Relaxed structures: I4/mmm TiAl3(101) on P-6c2 BaTiSi3O9(11-20)

6 cells of TiAl3(101) on 1 of BaTiSi3O9(11-20), with [10-1] along [0001]; the film is strained by +4.5% and +0.3% in the plane and −0.7% along its normal. The learned potential PET-MAD placed the film on the substrate, for up to three pairs of terminations. DFT then relaxed up to 6 Å on each side of the interface, with the rest of the substrate held and the rest of the film rigid, and the same atoms of each slab alone.

The interface (72 Al, 12 Ba, 108 O, 36 Si and 36 Ti atoms), relaxed in r2SCAN+rVV10:
264
Lattice="9.7843 0 0 0 11.4841 0 0 0 48" pbc="T T F"
O 2.422 4.176 6.584
Si 2.444 3.462 7.927
O 1.095 7.504 7.861
O 3.822 7.515 7.902
O 2.449 9.838 8.059
Si 2.45 8.188 8.309
O 3.761 0.61 8.749
O 1.124 0.596 8.758
O 1.112 3.247 8.81
O 3.787 3.261 8.799
Si 2.447 11.137 8.98
O 7.342 6.983 9.16
Ba 4.93 5.975 9.349
Ba 9.761 5.986 9.323
Ti 0.193 1.863 9.716
Ti 4.693 1.869 9.713
O 2.426 8.068 10.017
O 7.338 9.552 10.056
Si 7.324 11.105 10.125
O 8.683 0.385 10.246
O 6.046 3.13 10.18
O 8.644 3.151 10.187
O 5.966 0.372 10.282
Si 7.342 7.903 10.441
O 2.451 10.68 10.577
Si 7.341 3.361 11.129
Si 2.443 9.143 11.203
O 1.105 1.814 11.274
O 3.771 1.827 11.263
O 5.992 7.66 11.298
O 8.696 7.671 11.294
O 2.432 4.14 11.421
Si 2.437 2.583 11.787
O 7.334 4.859 11.811
O 1.103 6.288 12.007
O 3.797 6.273 12.003
O 1.124 9.082 12.144
O 3.766 9.068 12.139
O 7.343 2.32 12.413
Si 2.446 5.507 12.372
Ti 0.008 7.639 12.827
Ti 4.886 7.636 12.826
Ba 0.088 11.334 13.045
Ba 4.792 11.332 13.032
Si 7.338 5.485 13.348
O 2.446 2.308 13.375
O 5.996 9.075 13.62
O 8.68 9.075 13.62
O 5.996 6.299 13.728
O 8.68 6.299 13.728
O 2.446 4.946 13.92
Si 7.338 2.566 14.063
O 7.338 4.176 14.364
O 1.104 7.594 14.475
O 3.788 7.594 14.475
Si 7.338 9.171 14.499
O 5.996 1.851 14.585
O 8.68 1.851 14.585
Si 2.446 3.429 14.561
O 2.446 9.918 14.696
Si 2.446 8.308 14.998
O 7.338 10.688 15.141
O 1.104 0.557 15.332
O 3.788 0.557 15.332
O 1.104 3.333 15.441
O 3.788 3.333 15.441
O 7.338 8.104 15.743
Si 2.446 11.232 15.69
Ti 0 1.914 16.188
Ti 4.892 1.914 16.188
Ba 0 5.742 16.188
Ba 4.892 5.742 16.188
O 2.446 8.104 16.632
Si 7.338 11.232 16.686
O 5.996 3.333 16.935
O 8.68 3.333 16.935
O 5.996 0.557 17.043
O 8.68 0.557 17.043
O 2.446 10.688 17.235
Si 7.338 8.308 17.378
O 7.338 9.918 17.68
O 1.104 1.851 17.79
O 3.788 1.851 17.79
Si 7.338 3.429 17.815
O 5.996 7.594 17.9
O 8.68 7.594 17.9
Si 2.446 9.171 17.876
O 2.446 4.176 18.011
Si 2.446 2.566 18.313
O 7.338 4.946 18.456
O 1.104 6.299 18.648
O 3.788 6.299 18.648
O 1.104 9.075 18.756
O 3.788 9.075 18.756
Si 2.446 5.49 19.005
O 7.338 2.362 19.058
Ba 0 0 19.503
Ba 4.892 0 19.503
Ti 0 7.656 19.503
Ti 4.892 7.656 19.503
O 2.446 2.362 19.948
Si 7.338 5.49 20.001
O 5.996 9.075 20.25
O 8.68 9.075 20.25
O 5.996 6.299 20.358
O 8.68 6.299 20.358
O 2.446 4.946 20.55
Si 7.338 2.566 20.693
O 7.338 4.176 20.995
O 1.104 7.594 21.105
O 3.788 7.594 21.105
Si 7.338 9.171 21.13
O 5.996 1.851 21.215
O 8.68 1.851 21.215
Si 2.446 3.429 21.191
O 2.446 9.918 21.326
Si 2.446 8.308 21.628
O 7.338 10.688 21.771
O 1.104 0.557 21.963
O 3.788 0.557 21.963
O 1.104 3.333 22.071
O 3.788 3.333 22.071
Si 2.441 11.232 22.321
O 7.431 8.11 22.38
Ti 4.89 1.924 22.794
Ba 4.789 5.733 22.805
Ba 9.749 5.748 22.783
Ti 0.032 1.937 22.859
O 2.412 8.076 23.273
Si 7.392 11.239 23.291
O 5.981 3.408 23.393
O 6.043 0.561 23.597
O 8.719 0.569 23.693
O 8.657 3.362 23.68
O 2.373 10.654 23.869
Si 7.345 8.295 24.024
O 7.414 9.918 24.266
O 3.868 1.851 24.406
Si 7.22 3.45 24.394
O 5.953 7.534 24.37
O 1.188 1.876 24.474
Si 2.408 9.136 24.523
O 8.649 7.547 24.625
Si 2.559 2.366 25.211
O 7.076 4.908 25.165
O 2.568 3.985 25.318
O 3.781 6.303 25.444
O 3.771 9.103 25.374
O 6.945 2.273 25.521
O 1.114 8.984 25.474
O 1.227 6.152 25.814
Ba 5.039 11.391 25.878
Ba 0.149 0.003 26.013
Ti 4.937 7.711 26.014
Si 2.651 5.374 26.22
Ti 0.04 7.505 26.173
O 6.405 8.918 26.382
O 2.687 1.596 26.665
Si 7.014 5.44 26.709
O 8.398 6.215 26.998
Si 7.167 2.468 27.105
O 5.814 6.404 27.204
O 8.753 2.354 27.35
O 8.89 8.734 27.462
O 6.754 4.021 27.551
Si 7.19 9.082 27.809
O 7.261 10.785 27.871
O 6.057 1.653 27.951
Al 3.046 1.745 28.444
Al 3.476 5.071 28.613
Al 3.813 9.162 28.63
Al 9.153 3.474 28.74
Al 8.648 7.027 28.685
Ti 5.782 7.302 29.246
Al 8.543 11.137 29.177
Ti 5.587 3.209 29.378
Ti 0.636 9.147 29.415
Ti 5.765 11.439 29.358
Ti 0.849 5.356 29.623
Ti 0.679 1.405 29.76
Al 2.8 11.116 30.137
Al 2.855 7.239 30.215
Al 2.72 3.393 30.437
Al 7.787 5.259 30.401
Al 7.808 9.021 30.512
Al 7.814 1.684 30.552
Al 4.923 5.349 31.082
Al 4.962 9.193 31.122
Al 4.848 1.52 31.265
Al 0.066 7.277 31.266
Al 0.065 3.427 31.384
Al 0.176 10.961 31.436
Al 6.967 11.085 32.041
Al 2.061 1.46 32.142
Al 2.075 5.38 32.113
Al 6.887 7.202 32.091
Al 2.127 9.125 32.056
Al 6.879 3.47 32.16
Ti 4.094 3.449 32.933
Ti 4.095 7.247 32.915
Ti 4.091 11.052 32.92
Ti 8.983 1.488 33.005
Ti 8.962 5.365 32.968
Ti 8.968 9.122 33.028
Al 6.112 1.483 33.825
Al 6.084 5.348 33.843
Al 6.11 9.169 33.803
Al 1.257 3.426 33.866
Al 1.244 7.261 33.854
Al 1.268 11.038 33.89
Al 3.272 1.502 34.703
Al 8.164 3.416 34.703
Al 3.272 5.33 34.703
Al 8.164 7.244 34.703
Al 3.272 9.158 34.703
Al 8.164 11.072 34.703
Al 0.416 1.501 35.557
Al 5.308 3.415 35.557
Al 0.416 5.329 35.557
Al 5.308 7.243 35.557
Al 0.416 9.157 35.557
Al 5.308 11.071 35.557
Ti 7.344 1.503 36.43
Ti 2.452 3.417 36.43
Ti 7.344 5.331 36.43
Ti 2.452 7.245 36.43
Ti 7.344 9.159 36.43
Ti 2.452 11.073 36.43
Al 4.499 1.503 37.289
Al 9.392 3.417 37.289
Al 4.499 5.331 37.289
Al 9.392 7.245 37.289
Al 4.499 9.159 37.289
Al 9.392 11.073 37.289
Al 1.631 1.502 38.139
Al 6.523 3.416 38.139
Al 1.631 5.33 38.139
Al 6.523 7.244 38.139
Al 1.631 9.158 38.139
Al 6.523 11.072 38.139
Al 8.558 1.504 38.959
Al 3.666 3.418 38.959
Al 8.558 5.332 38.959
Al 3.666 7.246 38.959
Al 8.558 9.16 38.959
Al 3.666 11.074 38.959
Ti 5.733 1.504 39.906
Ti 0.841 3.418 39.906
Ti 5.733 5.332 39.906
Ti 0.841 7.246 39.906
Ti 5.733 9.16 39.906
Ti 0.841 11.074 39.906
Al 2.781 1.506 40.722
Al 7.673 3.42 40.722
Al 2.781 5.334 40.722
Al 7.673 7.248 40.722
Al 2.781 9.162 40.722
Al 7.673 11.076 40.722
Al 9.388 1.504 41.451
Al 4.495 3.418 41.451
Al 9.388 5.332 41.451
Al 4.495 7.246 41.451
Al 9.388 9.16 41.451
Al 4.495 11.074 41.451

The slab of P-6c2 BaTiSi3O9(11-20) alone (12 Ba, 108 O, 36 Si and 12 Ti atoms), relaxed in r2SCAN+rVV10:
168
Lattice="9.7843 0 0 0 11.4841 0 0 0 34.56" pbc="T T F"
O 2.422 4.176 6.521
O 1.095 7.504 7.799
O 3.822 7.515 7.84
Si 2.444 3.462 7.864
O 2.449 9.838 7.996
Si 2.45 8.188 8.246
O 1.124 0.596 8.695
O 3.761 0.61 8.686
O 1.112 3.247 8.747
O 3.787 3.261 8.736
Si 2.447 11.137 8.917
O 7.342 6.983 9.097
Ba 4.93 5.975 9.286
Ba 9.761 5.986 9.26
Ti 4.693 1.869 9.65
Ti 0.193 1.863 9.653
O 2.426 8.068 9.954
O 7.338 9.552 9.993
O 6.046 3.13 10.117
O 8.644 3.151 10.124
Si 7.324 11.105 10.062
O 5.966 0.372 10.219
O 8.683 0.385 10.183
Si 7.342 7.903 10.379
O 2.451 10.68 10.514
Si 7.341 3.361 11.066
Si 2.443 9.143 11.14
O 1.105 1.814 11.212
O 3.771 1.827 11.2
O 5.992 7.66 11.235
O 8.696 7.671 11.231
O 2.432 4.14 11.358
Si 2.437 2.583 11.724
O 7.334 4.859 11.748
O 1.103 6.288 11.944
O 3.797 6.273 11.94
O 1.124 9.082 12.081
O 3.766 9.068 12.076
O 7.343 2.32 12.35
Si 2.446 5.507 12.309
Ti 0.008 7.639 12.764
Ti 4.886 7.636 12.763
Ba 0.088 11.334 12.982
Ba 4.792 11.332 12.969
O 2.446 2.308 13.312
Si 7.338 5.485 13.285
O 5.996 9.075 13.557
O 8.68 9.075 13.557
O 5.996 6.299 13.665
O 8.68 6.299 13.665
O 2.446 4.946 13.857
Si 7.338 2.566 14
O 7.338 4.176 14.301
O 1.104 7.594 14.412
O 3.788 7.594 14.412
Si 7.338 9.171 14.437
O 5.996 1.851 14.522
O 8.68 1.851 14.522
Si 2.446 3.429 14.498
O 2.446 9.918 14.633
Si 2.446 8.308 14.935
O 7.338 10.688 15.078
O 1.104 0.557 15.269
O 3.788 0.557 15.269
O 1.104 3.333 15.378
O 3.788 3.333 15.378
Si 2.446 11.232 15.627
O 7.338 8.104 15.68
Ti 0 1.914 16.125
Ti 4.892 1.914 16.125
Ba 0 5.742 16.125
Ba 4.892 5.742 16.125
O 2.446 8.104 16.57
Si 7.338 11.232 16.623
O 5.996 3.333 16.872
O 8.68 3.333 16.872
O 5.996 0.557 16.98
O 8.68 0.557 16.98
O 2.446 10.688 17.172
Si 7.338 8.308 17.315
O 7.338 9.918 17.617
O 1.104 1.851 17.727
O 3.788 1.851 17.727
Si 7.338 3.429 17.752
O 5.996 7.594 17.837
O 8.68 7.594 17.837
Si 2.446 9.171 17.813
O 2.446 4.176 17.948
Si 2.446 2.566 18.25
O 7.338 4.946 18.393
O 1.104 6.299 18.585
O 3.788 6.299 18.585
O 1.104 9.075 18.693
O 3.788 9.075 18.693
Si 2.446 5.49 18.942
O 7.338 2.362 18.995
Ba 0 0 19.44
Ba 4.892 0 19.44
Ti 0 7.656 19.44
Ti 4.892 7.656 19.44
O 2.446 2.362 19.885
Si 7.338 5.49 19.938
O 5.996 9.075 20.187
O 8.68 9.075 20.187
O 5.996 6.299 20.295
O 8.68 6.299 20.295
O 2.446 4.946 20.487
Si 7.338 2.566 20.63
O 7.338 4.176 20.932
O 1.104 7.594 21.043
O 3.788 7.594 21.043
Si 2.446 3.429 21.128
Si 7.338 9.171 21.067
O 5.996 1.851 21.152
O 8.68 1.851 21.152
O 2.446 9.918 21.263
Si 2.446 8.308 21.565
O 7.338 10.688 21.708
O 1.104 0.557 21.9
O 3.788 0.557 21.9
O 1.104 3.333 22.008
O 3.788 3.333 22.008
O 7.326 8.038 22.219
Si 2.446 11.224 22.276
Ba 0.077 5.654 22.683
Ba 4.797 5.654 22.673
Ti 4.914 1.934 22.779
Ti 9.763 1.93 22.774
O 2.461 8.087 23.205
Si 7.329 11.246 23.28
O 6.03 3.328 23.533
O 8.651 3.335 23.494
O 5.967 0.525 23.624
O 8.693 0.52 23.628
Si 7.33 8.172 23.808
O 2.434 10.649 23.809
O 2.437 4.599 23.888
O 5.984 7.472 24.312
O 8.714 7.536 24.296
O 7.308 9.781 24.268
O 1.132 2.132 24.371
O 3.743 2.136 24.364
Si 7.356 3.501 24.474
Si 2.483 9.143 24.485
Si 2.437 3.046 24.611
O 7.369 5.04 25.067
Si 2.408 5.341 25.41
O 1.213 8.924 25.431
O 3.814 9.015 25.365
O 1.051 6.178 25.504
O 3.705 6.266 25.509
O 7.402 2.502 25.724
Ti 5.019 7.609 25.899
Ti 9.656 7.647 25.894
O 2.433 3.822 26.096
Si 7.336 9.856 26.203
Ba 4.877 0.657 26.343
Ba 9.708 0.665 26.348
O 7.272 11.395 26.349
O 8.749 9.211 26.528
O 6.033 9.052 26.603
Si 7.336 5.555 26.665
O 5.968 6.401 26.871
O 8.589 6.563 26.891
Si 7.33 2.667 27.459
O 7.409 4.309 27.639
O 5.894 2.122 27.849
O 8.676 2.001 27.959

The strained slab of I4/mmm TiAl3(101) alone (72 Al and 24 Ti atoms), relaxed in r2SCAN+rVV10:
96
Lattice="9.7843 0 0 0 11.4841 0 0 0 25.92" pbc="T T F"
Al 3.794 1.528 6.594
Al 8.686 3.442 6.593
Al 3.794 5.356 6.593
Al 8.686 7.27 6.593
Al 3.794 9.184 6.593
Al 8.686 11.098 6.593
Ti 0.791 1.528 7.352
Ti 5.683 3.442 7.352
Ti 0.791 5.356 7.352
Ti 5.683 7.27 7.352
Ti 0.791 9.184 7.352
Ti 5.683 11.098 7.352
Al 7.7 1.528 8.159
Al 2.808 3.442 8.159
Al 7.7 5.356 8.159
Al 2.808 7.27 8.159
Al 7.7 9.184 8.159
Al 2.808 11.098 8.16
Al 4.921 1.528 9.1
Al 0.029 3.442 9.1
Al 4.921 5.356 9.1
Al 0.029 7.27 9.1
Al 4.921 9.184 9.1
Al 0.029 11.098 9.1
Al 2.042 1.528 9.934
Al 6.934 3.442 9.934
Al 2.042 5.356 9.934
Al 6.934 7.27 9.934
Al 2.042 9.184 9.934
Al 6.934 11.098 9.934
Ti 8.96 1.528 10.81
Ti 4.068 3.442 10.81
Ti 8.96 5.356 10.81
Ti 4.068 7.27 10.81
Ti 8.96 9.184 10.81
Ti 4.068 11.098 10.81
Al 6.121 1.528 11.682
Al 1.229 3.442 11.682
Al 6.121 5.356 11.682
Al 1.229 7.27 11.682
Al 6.121 9.184 11.682
Al 1.229 11.098 11.682
Al 3.273 1.528 12.538
Al 8.166 3.442 12.538
Al 3.273 5.356 12.538
Al 8.166 7.27 12.538
Al 3.273 9.184 12.538
Al 8.166 11.098 12.538
Al 0.417 1.527 13.392
Al 5.309 3.441 13.392
Al 0.417 5.355 13.392
Al 5.309 7.269 13.392
Al 0.417 9.183 13.392
Al 5.309 11.097 13.392
Ti 7.346 1.529 14.265
Ti 2.454 3.443 14.265
Ti 7.346 5.357 14.265
Ti 2.454 7.271 14.265
Ti 7.346 9.185 14.265
Ti 2.454 11.1 14.265
Al 4.501 1.529 15.124
Al 9.393 3.443 15.124
Al 4.501 5.357 15.124
Al 9.393 7.271 15.124
Al 4.501 9.185 15.124
Al 9.393 11.099 15.124
Al 1.632 1.529 15.974
Al 6.524 3.443 15.974
Al 1.632 5.357 15.974
Al 6.524 7.271 15.974
Al 1.632 9.185 15.974
Al 6.524 11.099 15.974
Al 8.56 1.531 16.794
Al 3.667 3.445 16.794
Al 8.56 5.359 16.794
Al 3.667 7.273 16.794
Al 8.56 9.187 16.794
Al 3.667 11.101 16.794
Ti 5.734 1.53 17.74
Ti 0.842 3.444 17.74
Ti 5.734 5.358 17.74
Ti 0.842 7.272 17.74
Ti 5.734 9.186 17.74
Ti 0.842 11.1 17.74
Al 2.782 1.533 18.557
Al 7.675 3.447 18.557
Al 2.782 5.361 18.557
Al 7.675 7.275 18.557
Al 2.782 9.189 18.557
Al 7.675 11.103 18.557
Al 9.389 1.53 19.286
Al 4.497 3.444 19.286
Al 9.389 5.358 19.286
Al 4.497 7.272 19.286
Al 9.389 9.186 19.286
Al 4.497 11.1 19.286

The interface (72 Al, 12 Ba, 108 O, 36 Si and 36 Ti atoms), relaxed in r2SCAN+rVV10:
264
Lattice="9.7843 0 0 0 11.4841 0 0 0 48" pbc="T T F"
O 2.422 4.176 6.583
Si 2.444 3.462 7.926
O 1.095 7.504 7.861
O 3.822 7.515 7.902
O 2.449 9.838 8.058
Si 2.45 8.188 8.308
O 3.761 0.61 8.748
O 1.124 0.596 8.757
O 1.112 3.247 8.809
O 3.787 3.261 8.798
Si 2.447 11.137 8.979
O 7.342 6.983 9.159
Ba 4.93 5.975 9.348
Ba 9.761 5.986 9.322
Ti 0.193 1.863 9.715
Ti 4.693 1.869 9.712
O 2.426 8.068 10.016
O 7.338 9.552 10.055
Si 7.324 11.105 10.124
O 8.683 0.385 10.245
O 6.046 3.13 10.179
O 8.644 3.151 10.186
O 5.966 0.372 10.281
Si 7.342 7.903 10.441
O 2.451 10.68 10.576
Si 7.341 3.361 11.128
Si 2.443 9.143 11.202
O 1.105 1.814 11.273
O 3.771 1.827 11.262
O 5.992 7.66 11.297
O 8.696 7.671 11.293
O 2.432 4.14 11.42
Si 2.437 2.583 11.786
O 7.334 4.859 11.81
O 1.103 6.288 12.006
O 3.797 6.273 12.002
O 1.124 9.082 12.143
O 3.766 9.068 12.138
O 7.343 2.32 12.412
Si 2.446 5.507 12.371
Ti 0.008 7.639 12.826
Ti 4.886 7.636 12.825
Ba 0.088 11.334 13.044
Ba 4.792 11.332 13.031
Si 7.338 5.485 13.347
O 2.446 2.308 13.374
O 5.996 9.075 13.619
O 8.68 9.075 13.619
O 5.996 6.299 13.727
O 8.68 6.299 13.727
O 2.446 4.946 13.919
Si 7.338 2.566 14.062
O 7.338 4.176 14.363
O 1.104 7.594 14.474
O 3.788 7.594 14.474
Si 7.338 9.171 14.498
O 5.996 1.851 14.584
O 8.68 1.851 14.584
Si 2.446 3.429 14.56
O 2.446 9.918 14.695
Si 2.446 8.308 14.997
O 7.338 10.688 15.14
O 1.104 0.557 15.331
O 3.788 0.557 15.331
O 1.104 3.333 15.44
O 3.788 3.333 15.44
O 7.338 8.104 15.742
Si 2.446 11.232 15.689
Ti 0 1.914 16.187
Ti 4.892 1.914 16.187
Ba 0 5.742 16.187
Ba 4.892 5.742 16.187
O 2.446 8.104 16.631
Si 7.338 11.232 16.685
O 5.996 3.333 16.934
O 8.68 3.333 16.934
O 5.996 0.557 17.042
O 8.68 0.557 17.042
O 2.446 10.688 17.234
Si 7.338 8.308 17.377
O 7.338 9.918 17.679
O 1.104 1.851 17.789
O 3.788 1.851 17.789
Si 7.338 3.429 17.814
O 5.996 7.594 17.899
O 8.68 7.594 17.899
Si 2.446 9.171 17.875
O 2.446 4.176 18.01
Si 2.446 2.566 18.312
O 7.338 4.946 18.455
O 1.104 6.299 18.646
O 3.788 6.299 18.646
O 1.104 9.075 18.755
O 3.788 9.075 18.755
Si 2.446 5.49 19.004
O 7.338 2.362 19.057
Ba 0 0 19.502
Ba 4.892 0 19.502
Ti 0 7.656 19.502
Ti 4.892 7.656 19.502
O 2.446 2.362 19.947
Si 7.338 5.49 20
O 5.996 9.075 20.249
O 8.68 9.075 20.249
O 5.996 6.299 20.357
O 8.68 6.299 20.357
O 2.446 4.946 20.549
Si 7.338 2.566 20.692
O 7.338 4.176 20.994
O 1.104 7.594 21.105
O 3.788 7.594 21.105
Si 7.338 9.171 21.129
O 5.996 1.851 21.215
O 8.68 1.851 21.215
Si 2.446 3.429 21.19
O 2.446 9.918 21.325
Si 2.446 8.308 21.627
O 7.338 10.688 21.77
O 1.104 0.557 21.962
O 3.788 0.557 21.962
O 1.104 3.333 22.07
O 3.788 3.333 22.07
Si 2.444 11.233 22.315
O 7.522 8.103 22.383
Ba 4.791 5.678 22.712
Ti 0.027 1.913 22.826
Ti 4.869 1.92 22.825
Ba 0.011 5.777 22.851
O 2.379 8.092 23.271
Si 7.34 11.24 23.308
O 5.981 3.407 23.473
O 8.699 3.37 23.482
O 5.981 0.547 23.654
O 8.671 0.579 23.658
O 2.421 10.671 23.865
Si 7.325 8.311 24.001
O 5.86 7.625 24.224
Si 7.338 3.453 24.3
O 7.381 9.91 24.274
O 1.096 1.892 24.445
O 3.766 1.951 24.441
Si 2.289 9.158 24.51
O 8.449 7.527 24.85
O 7.437 4.973 24.97
Si 2.416 2.471 25.201
O 2.352 4.098 25.227
O 0.932 9.112 25.368
O 7.251 2.313 25.472
O 3.815 6.221 25.453
O 1.172 6.413 25.511
O 3.573 9.027 25.474
Ti 4.891 7.718 25.809
Ba 4.747 11.48 25.959
Ba 9.777 0.031 26.077
Si 2.454 5.516 26.093
Ti 9.783 7.654 26.298
Si 7.44 5.508 26.491
O 5.998 9.062 26.457
O 2.441 1.801 26.702
O 6.26 6.545 26.844
Si 7.367 2.457 27.062
O 7.324 11.089 27.112
O 8.788 6.012 27.222
O 7.056 4.085 27.312
O 8.668 8.941 27.416
O 8.824 2.08 27.57
Si 7.061 9.494 27.639
O 6.192 1.759 27.909
Al 2.307 1.993 28.51
Al 2.174 5.6 28.55
Al 6.303 7.127 28.63
Al 6.78 0.184 28.718
Al 2.254 9.516 28.73
Al 6.541 4.258 29.051
Al 9.278 5.759 29.127
Al 9.241 1.996 29.343
Al 9.217 9.376 29.263
Al 3.883 7.595 29.548
Al 3.978 11.415 29.538
Al 3.938 3.862 29.668
Ti 6.036 9.475 30.097
Ti 1.204 0 30.272
Ti 5.904 1.993 30.34
Ti 1.187 7.591 30.3
Ti 1.198 3.822 30.364
Ti 5.791 5.809 30.688
Al 8.098 7.588 31.012
Al 8.157 11.482 30.956
Al 8.139 3.845 31.082
Al 3.169 1.877 31.213
Al 3.179 9.57 31.233
Al 3.081 5.743 31.273
Al 0.375 1.896 32.033
Al 0.318 5.744 32.035
Al 0.348 9.549 31.997
Al 5.309 11.446 32.031
Al 5.198 7.79 32.129
Al 5.194 3.772 32.176
Al 7.275 1.9 32.841
Al 7.308 9.56 32.816
Al 2.361 3.801 32.929
Al 7.317 5.758 32.913
Al 2.343 7.671 32.933
Al 2.357 11.472 32.906
Ti 9.305 3.815 33.74
Ti 9.303 7.667 33.746
Ti 9.289 11.476 33.715
Ti 4.399 1.867 33.798
Ti 4.416 5.762 33.777
Ti 4.387 9.603 33.808
Al 1.559 1.912 34.641
Al 6.452 3.826 34.641
Al 1.559 5.74 34.641
Al 6.452 7.654 34.641
Al 1.559 9.568 34.641
Al 6.452 11.482 34.641
Al 3.61 -0.001 35.5
Al 8.502 1.913 35.5
Al 3.61 3.827 35.5
Al 8.502 5.741 35.5
Al 3.61 7.655 35.5
Al 8.502 9.569 35.5
Al 5.646 1.912 36.354
Al 0.753 3.826 36.354
Al 5.646 5.74 36.354
Al 0.753 7.654 36.354
Al 5.646 9.568 36.354
Al 0.753 11.482 36.354
Ti 7.693 -0.001 37.218
Ti 2.8 1.913 37.218
Ti 7.693 3.827 37.218
Ti 2.8 5.741 37.218
Ti 7.693 7.655 37.218
Ti 2.8 9.569 37.218
Al 4.837 -0.001 38.097
Al 9.729 1.913 38.097
Al 4.837 3.827 38.097
Al 9.729 5.741 38.097
Al 4.837 7.655 38.097
Al 9.729 9.569 38.097
Al 1.987 0 38.908
Al 6.879 1.914 38.908
Al 1.987 3.828 38.908
Al 6.879 5.742 38.908
Al 1.987 7.656 38.908
Al 6.879 9.57 38.908
Al 8.985 0 39.859
Al 4.093 1.914 39.859
Al 8.985 3.828 39.859
Al 4.093 5.742 39.859
Al 8.985 7.657 39.859
Al 4.093 9.57 39.859
Ti 6.107 0 40.646
Ti 1.214 1.914 40.646
Ti 6.107 3.828 40.646
Ti 1.214 5.742 40.646
Ti 6.107 7.656 40.646
Ti 1.214 9.57 40.646
Al 3.121 0.001 41.419
Al 8.013 1.915 41.419
Al 3.121 3.829 41.419
Al 8.013 5.743 41.419
Al 3.121 7.657 41.419
Al 8.013 9.571 41.419

The strained slab of I4/mmm TiAl3(101) alone (72 Al and 24 Ti atoms), relaxed in r2SCAN+rVV10:
96
Lattice="9.7843 0 0 0 11.4841 0 0 0 25.92" pbc="T T F"
Al 2.41 1.91 6.612
Al 7.3 3.823 6.612
Al 2.411 5.737 6.611
Al 7.303 7.652 6.612
Al 2.409 9.566 6.612
Al 7.304 11.479 6.611
Al 9.008 1.911 7.328
Al 4.117 3.823 7.328
Al 9.008 5.736 7.329
Al 4.116 7.652 7.329
Al 9.009 9.566 7.329
Al 4.116 11.479 7.329
Ti 6.065 1.909 8.141
Ti 1.173 3.824 8.141
Ti 6.064 5.738 8.141
Ti 1.172 7.651 8.14
Ti 6.065 9.566 8.141
Ti 1.172 11.48 8.141
Al 3.233 1.909 9.1
Al 8.125 3.823 9.1
Al 3.233 5.737 9.1
Al 8.125 7.651 9.1
Al 3.233 9.565 9.1
Al 8.125 11.479 9.1
Al 0.4 1.91 9.913
Al 5.292 3.823 9.913
Al 0.4 5.737 9.913
Al 5.292 7.652 9.913
Al 0.4 9.565 9.913
Al 5.292 11.479 9.913
Al 7.29 1.909 10.781
Al 2.398 3.823 10.781
Al 7.29 5.737 10.781
Al 2.398 7.651 10.781
Al 7.29 9.565 10.781
Al 2.398 11.479 10.781
Ti 4.449 1.909 11.639
Ti 9.341 3.824 11.639
Ti 4.449 5.738 11.639
Ti 9.341 7.652 11.639
Ti 4.449 9.566 11.639
Ti 9.341 11.48 11.639
Al 1.587 1.909 12.517
Al 6.479 3.823 12.517
Al 1.587 5.737 12.517
Al 6.479 7.651 12.517
Al 1.587 9.565 12.517
Al 6.479 11.479 12.517
Al 8.529 1.91 13.377
Al 3.637 3.824 13.377
Al 8.529 5.738 13.377
Al 3.637 7.652 13.377
Al 8.529 9.566 13.377
Al 3.637 11.48 13.377
Al 5.673 1.909 14.23
Al 0.781 3.823 14.23
Al 5.673 5.737 14.23
Al 0.781 7.651 14.23
Al 5.673 9.565 14.23
Al 0.781 11.479 14.23
Ti 2.828 1.91 15.094
Ti 7.72 3.824 15.094
Ti 2.828 5.738 15.094
Ti 7.72 7.652 15.094
Ti 2.828 9.566 15.094
Ti 7.72 11.48 15.094
Al 9.756 1.91 15.973
Al 4.864 3.824 15.973
Al 9.756 5.738 15.973
Al 4.864 7.652 15.973
Al 9.756 9.566 15.973
Al 4.864 11.48 15.973
Al 6.906 1.911 16.785
Al 2.014 3.825 16.785
Al 6.906 5.739 16.785
Al 2.014 7.653 16.785
Al 6.906 9.567 16.785
Al 2.014 11.481 16.785
Al 4.12 1.911 17.735
Al 9.012 3.825 17.735
Al 4.12 5.739 17.735
Al 9.012 7.654 17.735
Al 4.12 9.568 17.735
Al 9.012 11.482 17.735
Ti 1.242 1.911 18.522
Ti 6.134 3.825 18.522
Ti 1.242 5.739 18.522
Ti 6.134 7.653 18.522
Ti 1.242 9.567 18.522
Ti 6.134 11.481 18.522
Al 8.04 1.912 19.295
Al 3.148 3.826 19.295
Al 8.04 5.74 19.295
Al 3.148 7.654 19.295
Al 8.04 9.568 19.295
Al 3.148 11.482 19.295
